Relaxed structures: LaIrPtSi2

In LaIrPtSi2, every Ir atom was replaced by Co, Ru or Rh. Each began in the structure of LaIrPtSi2, and the atoms and the lattice relaxed within its symmetry.

LaIrPtSi2 (P4/nmm), relaxed in PBEsol (our DFT code):
{"group": "P4/nmm", "origin": 2, "cell": {"a": 4.196, "c": 9.941}, "sites": [["Ir", "2a", 0.25, 0.75, 0], ["La", "2c", 0.25, 0.25, 0.7441], ["Pt", "2c", 0.25, 0.25, 0.3754], ["Si", "2b", 0.25, 0.75, 0.5], ["Si", "2c", 0.25, 0.25, 0.1257]]}

LaIrPtSi2 (P4/nmm), relaxed in vdW-DF2 (VASP):
{"group": "P4/nmm", "origin": 2, "cell": {"a": 4.359, "c": 10.274}, "sites": [["Ir", "2a", 0.25, 0.75, 0], ["La", "2c", 0.25, 0.25, 0.7431], ["Pt", "2c", 0.25, 0.25, 0.3764], ["Si", "2b", 0.25, 0.75, 0.5], ["Si", "2c", 0.25, 0.25, 0.1239]]}

LaIrPtSi2 (P4/nmm), relaxed in r2SCAN+rVV10 (our DFT code):
{"group": "P4/nmm", "origin": 2, "cell": {"a": 4.209, "c": 9.992}, "sites": [["Ir", "2a", 0.25, 0.75, 0], ["La", "2c", 0.25, 0.25, 0.744], ["Pt", "2c", 0.25, 0.25, 0.3758], ["Si", "2b", 0.25, 0.75, 0.5], ["Si", "2c", 0.25, 0.25, 0.1246]]}

LaIrPtSi2 (P4/nmm), relaxed in HSE06 (our DFT code):
{"group": "P4/nmm", "origin": 2, "cell": {"a": 4.206, "c": 9.985}, "sites": [["Ir", "2a", 0.25, 0.75, 0], ["La", "2c", 0.25, 0.25, 0.7426], ["Pt", "2c", 0.25, 0.25, 0.3763], ["Si", "2b", 0.25, 0.75, 0.5], ["Si", "2c", 0.25, 0.25, 0.124]]}

LaIrPtSi2 (P4/nmm), relaxed in HSE03 (our DFT code):
{"group": "P4/nmm", "origin": 2, "cell": {"a": 4.209, "c": 9.99}, "sites": [["Ir", "2a", 0.25, 0.75, 0], ["La", "2c", 0.25, 0.25, 0.743], ["Pt", "2c", 0.25, 0.25, 0.3764], ["Si", "2b", 0.25, 0.75, 0.5], ["Si", "2c", 0.25, 0.25, 0.1241]]}

LaCoPtSi2 (P4/nmm), spin-polarized, relaxed in PBEsol (our DFT code):
{"group": "P4/nmm", "origin": 2, "cell": {"a": 4.16, "c": 9.714}, "sites": [["Co", "2a", 0.25, 0.75, 0], ["La", "2c", 0.25, 0.25, 0.7569], ["Pt", "2c", 0.25, 0.25, 0.3709], ["Si", "2b", 0.25, 0.75, 0.5], ["Si", "2c", 0.25, 0.25, 0.1107]]}

LaCoPtSi2 (P4/nmm), spin-polarized, relaxed in vdW-DF2 (VASP):
{"group": "P4/nmm", "origin": 2, "cell": {"a": 4.322, "c": 10.056}, "sites": [["Co", "2a", 0.25, 0.75, 0], ["La", "2c", 0.25, 0.25, 0.7589], ["Pt", "2c", 0.25, 0.25, 0.373], ["Si", "2b", 0.25, 0.75, 0.5], ["Si", "2c", 0.25, 0.25, 0.1076]]}

LaCoPtSi2 (P4/nmm), spin-polarized, relaxed in r2SCAN+rVV10 (our DFT code):
{"group": "P4/nmm", "origin": 2, "cell": {"a": 4.199, "c": 9.695}, "sites": [["Co", "2a", 0.25, 0.75, 0], ["La", "2c", 0.25, 0.25, 0.758], ["Pt", "2c", 0.25, 0.25, 0.3726], ["Si", "2b", 0.25, 0.75, 0.5], ["Si", "2c", 0.25, 0.25, 0.1083]]}

LaCoPtSi2 (P4/nmm), spin-polarized, relaxed in HSE06 (our DFT code):
{"group": "P4/nmm", "origin": 2, "cell": {"a": 4.238, "c": 9.542}, "sites": [["Co", "2a", 0.25, 0.75, 0], ["La", "2c", 0.25, 0.25, 0.758], ["Pt", "2c", 0.25, 0.25, 0.3731], ["Si", "2b", 0.25, 0.75, 0.5], ["Si", "2c", 0.25, 0.25, 0.1045]]}

LaCoPtSi2 (P4/nmm), spin-polarized, relaxed in HSE03 (our DFT code):
{"group": "P4/nmm", "origin": 2, "cell": {"a": 4.24, "c": 9.555}, "sites": [["Co", "2a", 0.25, 0.75, 0], ["La", "2c", 0.25, 0.25, 0.7586], ["Pt", "2c", 0.25, 0.25, 0.3734], ["Si", "2b", 0.25, 0.75, 0.5], ["Si", "2c", 0.25, 0.25, 0.1051]]}

LaRuPtSi2 (P4/nmm), relaxed in PBEsol (our DFT code):
{"group": "P4/nmm", "origin": 2, "cell": {"a": 4.266, "c": 9.614}, "sites": [["La", "2c", 0.25, 0.25, 0.7524], ["Pt", "2c", 0.25, 0.25, 0.3756], ["Ru", "2a", 0.25, 0.75, 0], ["Si", "2b", 0.25, 0.75, 0.5], ["Si", "2c", 0.25, 0.25, 0.1147]]}

LaRuPtSi2 (P4/nmm), relaxed in vdW-DF2 (VASP):
{"group": "P4/nmm", "origin": 2, "cell": {"a": 4.423, "c": 9.989}, "sites": [["La", "2c", 0.25, 0.25, 0.7519], ["Pt", "2c", 0.25, 0.25, 0.3773], ["Ru", "2a", 0.25, 0.75, 0], ["Si", "2b", 0.25, 0.75, 0.5], ["Si", "2c", 0.25, 0.25, 0.1109]]}

LaRuPtSi2 (P4/nmm), relaxed in r2SCAN+rVV10 (our DFT code):
{"group": "P4/nmm", "origin": 2, "cell": {"a": 4.282, "c": 9.67}, "sites": [["La", "2c", 0.25, 0.25, 0.7519], ["Pt", "2c", 0.25, 0.25, 0.3765], ["Ru", "2a", 0.25, 0.75, 0], ["Si", "2b", 0.25, 0.75, 0.5], ["Si", "2c", 0.25, 0.25, 0.1132]]}

LaRuPtSi2 (P4/nmm), relaxed in HSE06 (our DFT code):
{"group": "P4/nmm", "origin": 2, "cell": {"a": 4.284, "c": 9.633}, "sites": [["La", "2c", 0.25, 0.25, 0.751], ["Pt", "2c", 0.25, 0.25, 0.3765], ["Ru", "2a", 0.25, 0.75, 0], ["Si", "2b", 0.25, 0.75, 0.5], ["Si", "2c", 0.25, 0.25, 0.1107]]}

LaRuPtSi2 (P4/nmm), relaxed in HSE03 (our DFT code):
{"group": "P4/nmm", "origin": 2, "cell": {"a": 4.286, "c": 9.643}, "sites": [["La", "2c", 0.25, 0.25, 0.7513], ["Pt", "2c", 0.25, 0.25, 0.3765], ["Ru", "2a", 0.25, 0.75, 0], ["Si", "2b", 0.25, 0.75, 0.5], ["Si", "2c", 0.25, 0.25, 0.111]]}

LaRhPtSi2 (P4/nmm), relaxed in PBEsol (our DFT code):
{"group": "P4/nmm", "origin": 2, "cell": {"a": 4.204, "c": 9.9}, "sites": [["La", "2c", 0.25, 0.25, 0.7446], ["Pt", "2c", 0.25, 0.25, 0.3755], ["Rh", "2a", 0.25, 0.75, 0], ["Si", "2b", 0.25, 0.75, 0.5], ["Si", "2c", 0.25, 0.25, 0.124]]}

LaRhPtSi2 (P4/nmm), relaxed in vdW-DF2 (VASP):
{"group": "P4/nmm", "origin": 2, "cell": {"a": 4.374, "c": 10.217}, "sites": [["La", "2c", 0.25, 0.25, 0.7439], ["Pt", "2c", 0.25, 0.25, 0.377], ["Rh", "2a", 0.25, 0.75, 0], ["Si", "2b", 0.25, 0.75, 0.5], ["Si", "2c", 0.25, 0.25, 0.1222]]}

LaRhPtSi2 (P4/nmm), relaxed in r2SCAN+rVV10 (our DFT code):
{"group": "P4/nmm", "origin": 2, "cell": {"a": 4.22, "c": 9.952}, "sites": [["La", "2c", 0.25, 0.25, 0.7445], ["Pt", "2c", 0.25, 0.25, 0.3761], ["Rh", "2a", 0.25, 0.75, 0], ["Si", "2b", 0.25, 0.75, 0.5], ["Si", "2c", 0.25, 0.25, 0.1233]]}

LaRhPtSi2 (P4/nmm), relaxed in HSE06 (our DFT code):
{"group": "P4/nmm", "origin": 2, "cell": {"a": 4.216, "c": 9.945}, "sites": [["La", "2c", 0.25, 0.25, 0.7428], ["Pt", "2c", 0.25, 0.25, 0.3765], ["Rh", "2a", 0.25, 0.75, 0], ["Si", "2b", 0.25, 0.75, 0.5], ["Si", "2c", 0.25, 0.25, 0.1221]]}

LaRhPtSi2 (P4/nmm), relaxed in HSE03 (our DFT code):
{"group": "P4/nmm", "origin": 2, "cell": {"a": 4.219, "c": 9.95}, "sites": [["La", "2c", 0.25, 0.25, 0.7432], ["Pt", "2c", 0.25, 0.25, 0.3765], ["Rh", "2a", 0.25, 0.75, 0], ["Si", "2b", 0.25, 0.75, 0.5], ["Si", "2c", 0.25, 0.25, 0.1223]]}

LaCoPtSi2 (P4/nmm), held on the lattice of LaIrPtSi2, spin-polarized, relaxed in r2SCAN (our DFT code):
{"group": "P4/nmm", "origin": 2, "cell": {"a": 4.221, "c": 10.024}, "sites": [["Co", "2a", 0.25, 0.75, 0], ["La", "2c", 0.25, 0.25, 0.7576], ["Pt", "2c", 0.25, 0.25, 0.3752], ["Si", "2b", 0.25, 0.75, 0.5], ["Si", "2c", 0.25, 0.25, 0.1065]]}

LaCoPtSi2 (P4/nmm), held on the lattice of LaIrPtSi2, spin-polarized, relaxed in PBEsol (our DFT code):
{"group": "P4/nmm", "origin": 2, "cell": {"a": 4.196, "c": 9.942}, "sites": [["Co", "2a", 0.25, 0.75, 0], ["La", "2c", 0.25, 0.25, 0.7564], ["Pt", "2c", 0.25, 0.25, 0.3727], ["Si", "2b", 0.25, 0.75, 0.5], ["Si", "2c", 0.25, 0.25, 0.11]]}

LaCoPtSi2 (P4/nmm), held on the lattice of LaIrPtSi2, spin-polarized, relaxed in vdW-DF2 (VASP):
{"group": "P4/nmm", "origin": 2, "cell": {"a": 4.36, "c": 10.273}, "sites": [["Co", "2a", 0.25, 0.75, 0], ["La", "2c", 0.25, 0.25, 0.7588], ["Pt", "2c", 0.25, 0.25, 0.3755], ["Si", "2b", 0.25, 0.75, 0.5], ["Si", "2c", 0.25, 0.25, 0.1058]]}

LaCoPtSi2 (P4/nmm), held on the lattice of LaIrPtSi2, spin-polarized, relaxed in r2SCAN+rVV10 (our DFT code):
{"group": "P4/nmm", "origin": 2, "cell": {"a": 4.209, "c": 9.992}, "sites": [["Co", "2a", 0.25, 0.75, 0], ["La", "2c", 0.25, 0.25, 0.7577], ["Pt", "2c", 0.25, 0.25, 0.3743], ["Si", "2b", 0.25, 0.75, 0.5], ["Si", "2c", 0.25, 0.25, 0.1071]]}

LaCoPtSi2 (P4/nmm), held on the lattice of LaIrPtSi2, spin-polarized, relaxed in HSE06 (our DFT code):
{"group": "P4/nmm", "origin": 2, "cell": {"a": 4.206, "c": 9.986}, "sites": [["Co", "2a", 0.25, 0.75, 0], ["La", "2c", 0.25, 0.25, 0.7589], ["Pt", "2c", 0.25, 0.25, 0.3745], ["Si", "2b", 0.25, 0.75, 0.5], ["Si", "2c", 0.25, 0.25, 0.1035]]}

LaCoPtSi2 (P4/nmm), held on the lattice of LaIrPtSi2, spin-polarized, relaxed in HSE03 (our DFT code):
{"group": "P4/nmm", "origin": 2, "cell": {"a": 4.209, "c": 9.991}, "sites": [["Co", "2a", 0.25, 0.75, 0], ["La", "2c", 0.25, 0.25, 0.7595], ["Pt", "2c", 0.25, 0.25, 0.3746], ["Si", "2b", 0.25, 0.75, 0.5], ["Si", "2c", 0.25, 0.25, 0.104]]}
